Relaxed structures from a DFT study of the reaction GeH4(g) + Cl* → H* + GeH3Cl(g) (exchange with a surface group; the two bonds swap partners) at a surface Si atom on Cl-covered Si(001)-2×1, strained by +1.5% in its plane

They can include metastable forms and reference structures, such as a clean host or a free molecule. Learned potentials proposed many of the starting structures, and made any amorphous part.

A slab (Cl16H32Si112), relaxed in r2SCAN+rVV10 with the first 64 atoms held:
160
Lattice="15.6054 0 0 0 15.6054 0 0 0 27.5" pbc="T T F"
H 1.951 0.807 6
H 5.852 0.807 6
H 9.753 0.807 6
H 13.655 0.807 6
H 1.951 3.094 6
H 5.852 3.094 6
H 9.753 3.094 6
H 13.655 3.094 6
H 1.951 4.708 6
H 5.852 4.708 6
H 9.753 4.708 6
H 13.655 4.708 6
H 1.951 6.996 6
H 5.852 6.996 6
H 9.753 6.996 6
H 13.655 6.996 6
H 1.951 8.61 6
H 5.852 8.61 6
H 9.753 8.61 6
H 13.655 8.61 6
H 1.951 10.897 6
H 5.852 10.897 6
H 9.753 10.897 6
H 13.655 10.897 6
H 1.951 12.511 6
H 5.852 12.511 6
H 9.753 12.511 6
H 13.655 12.511 6
H 1.951 14.798 6
H 5.852 14.798 6
H 9.753 14.798 6
H 13.655 14.798 6
Si 1.951 1.951 6.955
Si 5.852 1.951 6.955
Si 9.753 1.951 6.955
Si 13.655 1.951 6.955
Si 1.951 5.852 6.955
Si 5.852 5.852 6.955
Si 9.753 5.852 6.955
Si 13.655 5.852 6.955
Si 1.951 9.753 6.955
Si 5.852 9.753 6.955
Si 9.753 9.753 6.955
Si 13.655 9.753 6.955
Si 1.951 13.655 6.955
Si 5.852 13.655 6.955
Si 9.753 13.655 6.955
Si 13.655 13.655 6.955
Si 0 1.951 8.3
Si 3.901 1.951 8.3
Si 7.803 1.951 8.3
Si 11.704 1.951 8.3
Si 0 5.852 8.3
Si 3.901 5.852 8.3
Si 7.803 5.852 8.3
Si 11.704 5.852 8.3
Si 0 9.753 8.3
Si 3.901 9.753 8.3
Si 7.803 9.753 8.3
Si 11.704 9.753 8.3
Si 0 13.655 8.3
Si 3.901 13.655 8.3
Si 7.803 13.655 8.3
Si 11.704 13.655 8.3
Si 3.933 0 9.642
Si 7.771 0 9.642
Si 11.736 0 9.642
Si 15.574 0 9.642
Si 3.933 3.901 9.642
Si 7.771 3.901 9.642
Si 11.736 3.901 9.642
Si 15.574 3.901 9.642
Si 3.933 7.803 9.642
Si 7.771 7.803 9.642
Si 11.736 7.803 9.642
Si 15.574 7.803 9.642
Si 3.933 11.704 9.642
Si 7.771 11.704 9.642
Si 11.736 11.704 9.642
Si 15.574 11.704 9.642
Si 1.951 0 10.901
Si 9.753 0 10.901
Si 1.951 3.902 10.901
Si 9.753 3.901 10.901
Si 1.951 7.803 10.901
Si 9.753 7.803 10.901
Si 1.951 11.704 10.901
Si 9.753 11.704 10.901
Si 5.852 0 11.068
Si 13.655 0 11.068
Si 5.852 3.901 11.068
Si 13.655 3.901 11.068
Si 5.852 7.803 11.068
Si 13.655 7.803 11.068
Si 5.852 11.704 11.068
Si 13.655 11.704 11.068
Si 1.951 1.951 12.205
Si 9.753 1.951 12.205
Si 1.951 5.852 12.205
Si 9.753 5.852 12.205
Si 1.951 9.754 12.205
Si 9.753 9.753 12.205
Si 1.951 13.655 12.205
Si 9.753 13.655 12.205
Si 5.852 1.951 12.454
Si 13.655 1.951 12.454
Si 5.852 5.852 12.454
Si 13.654 5.852 12.454
Si 5.852 9.753 12.454
Si 13.655 9.753 12.454
Si 5.852 13.655 12.454
Si 13.654 13.655 12.454
Si 0.104 1.951 13.681
Si 3.797 1.951 13.682
Si 7.906 1.951 13.682
Si 11.6 1.951 13.682
Si 0.104 5.852 13.682
Si 3.797 5.852 13.682
Si 7.907 5.852 13.682
Si 11.6 5.852 13.682
Si 0.104 9.753 13.681
Si 3.797 9.754 13.682
Si 7.906 9.753 13.682
Si 11.6 9.753 13.682
Si 0.104 13.655 13.682
Si 3.797 13.655 13.682
Si 7.906 13.655 13.681
Si 11.6 13.655 13.682
Si 0.736 0 14.875
Si 3.166 0 14.875
Si 8.538 0 14.874
Si 10.968 0 14.875
Si 0.735 3.901 14.875
Si 3.165 3.901 14.875
Si 8.538 3.901 14.875
Si 10.968 3.902 14.875
Si 0.735 7.803 14.874
Si 3.166 7.803 14.874
Si 8.538 7.803 14.875
Si 10.968 7.803 14.875
Si 0.735 11.704 14.875
Si 3.166 11.704 14.875
Si 8.538 11.704 14.874
Si 10.968 11.704 14.875
Cl 0.043 0 16.815
Cl 3.858 0.001 16.815
Cl 7.846 -0.001 16.815
Cl 11.661 0 16.815
Cl 0.042 3.901 16.815
Cl 3.857 3.902 16.816
Cl 7.846 3.901 16.815
Cl 11.659 3.902 16.815
Cl 0.043 7.803 16.815
Cl 3.858 7.803 16.815
Cl 7.846 7.802 16.816
Cl 11.66 7.803 16.816
Cl 0.043 11.704 16.815
Cl 3.857 11.705 16.816
Cl 7.846 11.704 16.815
Cl 11.661 11.704 16.815

A slab (Cl16GeH36Si112), relaxed in r2SCAN+rVV10 with the first 64 atoms held:
165
Lattice="15.6054 0 0 0 15.6054 0 0 0 27.5" pbc="T T F"
H 1.951 0.807 6
H 5.852 0.807 6
H 9.753 0.807 6
H 13.655 0.807 6
H 1.951 3.094 6
H 5.852 3.094 6
H 9.753 3.094 6
H 13.655 3.094 6
H 1.951 4.708 6
H 5.852 4.708 6
H 9.753 4.708 6
H 13.655 4.708 6
H 1.951 6.996 6
H 5.852 6.996 6
H 9.753 6.996 6
H 13.655 6.996 6
H 1.951 8.61 6
H 5.852 8.61 6
H 9.753 8.61 6
H 13.655 8.61 6
H 1.951 10.897 6
H 5.852 10.897 6
H 9.753 10.897 6
H 13.655 10.897 6
H 1.951 12.511 6
H 5.852 12.511 6
H 9.753 12.511 6
H 13.655 12.511 6
H 1.951 14.798 6
H 5.852 14.798 6
H 9.753 14.798 6
H 13.655 14.798 6
Si 1.951 1.951 6.955
Si 5.852 1.951 6.955
Si 9.753 1.951 6.955
Si 13.655 1.951 6.955
Si 1.951 5.852 6.955
Si 5.852 5.852 6.955
Si 9.753 5.852 6.955
Si 13.655 5.852 6.955
Si 1.951 9.753 6.955
Si 5.852 9.753 6.955
Si 9.753 9.753 6.955
Si 13.655 9.753 6.955
Si 1.951 13.655 6.955
Si 5.852 13.655 6.955
Si 9.753 13.655 6.955
Si 13.655 13.655 6.955
Si 0 1.951 8.3
Si 3.901 1.951 8.3
Si 7.803 1.951 8.3
Si 11.704 1.951 8.3
Si 0 5.852 8.3
Si 3.901 5.852 8.3
Si 7.803 5.852 8.3
Si 11.704 5.852 8.3
Si 0 9.753 8.3
Si 3.901 9.753 8.3
Si 7.803 9.753 8.3
Si 11.704 9.753 8.3
Si 0 13.655 8.3
Si 3.901 13.655 8.3
Si 7.803 13.655 8.3
Si 11.704 13.655 8.3
Si 3.933 0 9.642
Si 7.771 0 9.642
Si 11.736 0 9.642
Si 15.574 0 9.642
Si 3.933 3.901 9.642
Si 7.771 3.901 9.642
Si 11.736 3.901 9.642
Si 15.574 3.901 9.642
Si 3.933 7.803 9.642
Si 7.771 7.803 9.642
Si 11.736 7.803 9.642
Si 15.574 7.803 9.642
Si 3.933 11.704 9.642
Si 7.771 11.704 9.642
Si 11.736 11.704 9.642
Si 15.574 11.704 9.642
Si 1.951 0 10.901
Si 9.753 0 10.9
Si 1.951 3.902 10.901
Si 9.753 3.902 10.901
Si 1.951 7.803 10.901
Si 9.754 7.802 10.901
Si 1.951 11.704 10.901
Si 9.754 11.705 10.9
Si 5.852 0 11.068
Si 13.655 0 11.068
Si 5.852 3.902 11.068
Si 13.655 3.902 11.068
Si 5.852 7.803 11.068
Si 13.655 7.803 11.068
Si 5.852 11.704 11.068
Si 13.655 11.704 11.068
Si 1.951 1.951 12.205
Si 9.753 1.95 12.204
Si 1.951 5.852 12.205
Si 9.754 5.852 12.206
Si 1.951 9.753 12.205
Si 9.753 9.754 12.203
Si 1.951 13.655 12.205
Si 9.753 13.655 12.205
Si 5.851 1.951 12.454
Si 13.655 1.951 12.455
Si 5.852 5.852 12.454
Si 13.654 5.852 12.455
Si 5.852 9.754 12.454
Si 13.655 9.753 12.454
Si 5.852 13.655 12.454
Si 13.655 13.655 12.454
Si 0.104 1.951 13.682
Si 3.797 1.951 13.682
Si 7.906 1.95 13.68
Si 11.6 1.951 13.681
Si 0.104 5.852 13.682
Si 3.797 5.852 13.682
Si 7.906 5.852 13.682
Si 11.6 5.852 13.684
Si 0.104 9.753 13.682
Si 3.798 9.754 13.682
Si 7.907 9.754 13.679
Si 11.6 9.754 13.681
Si 0.104 13.655 13.682
Si 3.797 13.655 13.682
Si 7.906 13.655 13.681
Si 11.6 13.655 13.681
Si 0.736 0 14.875
Si 3.166 0 14.875
Si 8.538 0 14.874
Si 10.968 0 14.874
Si 0.735 3.901 14.875
Si 3.166 3.901 14.875
Si 8.537 3.9 14.874
Si 10.968 3.9 14.876
Si 0.736 7.802 14.875
Si 3.166 7.803 14.875
Si 8.537 7.805 14.873
Si 10.968 7.804 14.875
Si 0.735 11.704 14.875
Si 3.166 11.704 14.875
Si 8.538 11.704 14.874
Si 10.968 11.704 14.874
Cl 0.043 0 16.815
Cl 3.859 0.002 16.815
Cl 7.847 0 16.815
Cl 11.661 0 16.815
Cl 0.042 3.901 16.815
Cl 3.858 3.903 16.816
Cl 7.836 3.892 16.813
Cl 11.659 3.895 16.817
Cl 0.042 7.803 16.815
Cl 3.859 7.802 16.815
Cl 7.838 7.808 16.811
Cl 11.664 7.809 16.814
Cl 0.043 11.704 16.816
Cl 3.857 11.704 16.816
Cl 7.845 11.703 16.814
Cl 11.66 11.704 16.814
H 9.943 5.904 18.754
H 7.613 5.979 19.61
Ge 9.05 5.612 19.948
H 9.126 4.132 20.29
H 9.511 6.433 21.143

A slab (Cl15H33Si112), relaxed in r2SCAN+rVV10 with the first 64 atoms held:
160
Lattice="15.6054 0 0 0 15.6054 0 0 0 27.5" pbc="T T F"
H 1.951 0.807 6
H 5.852 0.807 6
H 9.753 0.807 6
H 13.655 0.807 6
H 1.951 3.094 6
H 5.852 3.094 6
H 9.753 3.094 6
H 13.655 3.094 6
H 1.951 4.708 6
H 5.852 4.708 6
H 9.753 4.708 6
H 13.655 4.708 6
H 1.951 6.996 6
H 5.852 6.996 6
H 9.753 6.996 6
H 13.655 6.996 6
H 1.951 8.61 6
H 5.852 8.61 6
H 9.753 8.61 6
H 13.655 8.61 6
H 1.951 10.897 6
H 5.852 10.897 6
H 9.753 10.897 6
H 13.655 10.897 6
H 1.951 12.511 6
H 5.852 12.511 6
H 9.753 12.511 6
H 13.655 12.511 6
H 1.951 14.798 6
H 5.852 14.798 6
H 9.753 14.798 6
H 13.655 14.798 6
Si 1.951 1.951 6.955
Si 5.852 1.951 6.955
Si 9.753 1.951 6.955
Si 13.655 1.951 6.955
Si 1.951 5.852 6.955
Si 5.852 5.852 6.955
Si 9.753 5.852 6.955
Si 13.655 5.852 6.955
Si 1.951 9.753 6.955
Si 5.852 9.753 6.955
Si 9.753 9.753 6.955
Si 13.655 9.753 6.955
Si 1.951 13.655 6.955
Si 5.852 13.655 6.955
Si 9.753 13.655 6.955
Si 13.655 13.655 6.955
Si 0 1.951 8.3
Si 3.901 1.951 8.3
Si 7.803 1.951 8.3
Si 11.704 1.951 8.3
Si 0 5.852 8.3
Si 3.901 5.852 8.3
Si 7.803 5.852 8.3
Si 11.704 5.852 8.3
Si 0 9.753 8.3
Si 3.901 9.753 8.3
Si 7.803 9.753 8.3
Si 11.704 9.753 8.3
Si 0 13.655 8.3
Si 3.901 13.655 8.3
Si 7.803 13.655 8.3
Si 11.704 13.655 8.3
Si 3.933 0 9.643
Si 7.771 0 9.643
Si 11.734 0 9.643
Si 15.573 0 9.642
Si 3.934 3.902 9.643
Si 7.772 3.901 9.642
Si 11.736 3.901 9.642
Si 15.573 3.902 9.643
Si 3.933 7.803 9.642
Si 7.772 7.803 9.642
Si 11.735 7.803 9.642
Si 15.574 7.803 9.642
Si 3.934 11.704 9.643
Si 7.772 11.705 9.642
Si 11.736 11.705 9.642
Si 15.573 11.704 9.643
Si 1.95 0 10.901
Si 9.752 0 10.904
Si 1.951 3.901 10.901
Si 9.754 3.9 10.9
Si 1.95 7.803 10.9
Si 9.754 7.803 10.9
Si 1.95 11.704 10.9
Si 9.754 11.705 10.9
Si 5.852 0 11.069
Si 13.654 0 11.068
Si 5.854 3.902 11.069
Si 13.654 3.902 11.069
Si 5.852 7.803 11.067
Si 13.654 7.803 11.068
Si 5.854 11.704 11.069
Si 13.654 11.703 11.069
Si 1.95 1.951 12.205
Si 9.751 1.952 12.207
Si 9.751 5.85 12.201
Si 1.95 5.852 12.204
Si 1.95 9.753 12.204
Si 9.75 9.756 12.201
Si 1.95 13.655 12.204
Si 9.751 13.654 12.207
Si 5.853 1.951 12.455
Si 13.654 1.951 12.454
Si 5.857 5.853 12.455
Si 13.652 5.854 12.456
Si 5.857 9.752 12.455
Si 13.652 9.751 12.456
Si 5.852 13.655 12.455
Si 13.654 13.655 12.454
Si 0.103 1.95 13.682
Si 3.797 1.951 13.681
Si 7.905 1.952 13.687
Si 11.6 1.951 13.682
Si 0.103 5.853 13.683
Si 3.8 5.851 13.677
Si 7.913 5.863 13.683
Si 11.595 5.854 13.68
Si 7.912 9.742 13.683
Si 0.104 9.752 13.682
Si 3.799 9.755 13.677
Si 11.594 9.751 13.68
Si 0.103 13.654 13.681
Si 3.797 13.655 13.681
Si 7.904 13.654 13.687
Si 11.6 13.655 13.682
Si 0.735 0 14.874
Si 3.165 0 14.874
Si 8.538 0 14.877
Si 10.969 0 14.875
Si 0.735 3.902 14.874
Si 3.165 3.902 14.872
Si 8.537 3.909 14.871
Si 10.968 3.902 14.873
Si 0.741 7.803 14.876
Si 3.171 7.803 14.868
Si 8.535 7.802 14.898
Si 10.955 7.803 14.878
Si 0.735 11.704 14.874
Si 3.165 11.704 14.873
Si 8.536 11.696 14.871
Si 10.967 11.703 14.872
H 8.041 7.802 16.303
Cl 0.043 -0.001 16.815
Cl 3.857 0 16.815
Cl 7.849 0 16.819
Cl 11.661 0.001 16.816
Cl 0.045 3.901 16.815
Cl 3.857 3.902 16.814
Cl 7.849 3.944 16.816
Cl 11.659 3.903 16.814
Cl 0.058 7.803 16.82
Cl 3.888 7.803 16.803
Cl 11.691 7.803 16.807
Cl 0.044 11.704 16.815
Cl 3.856 11.704 16.815
Cl 7.847 11.661 16.816
Cl 11.659 11.704 16.813
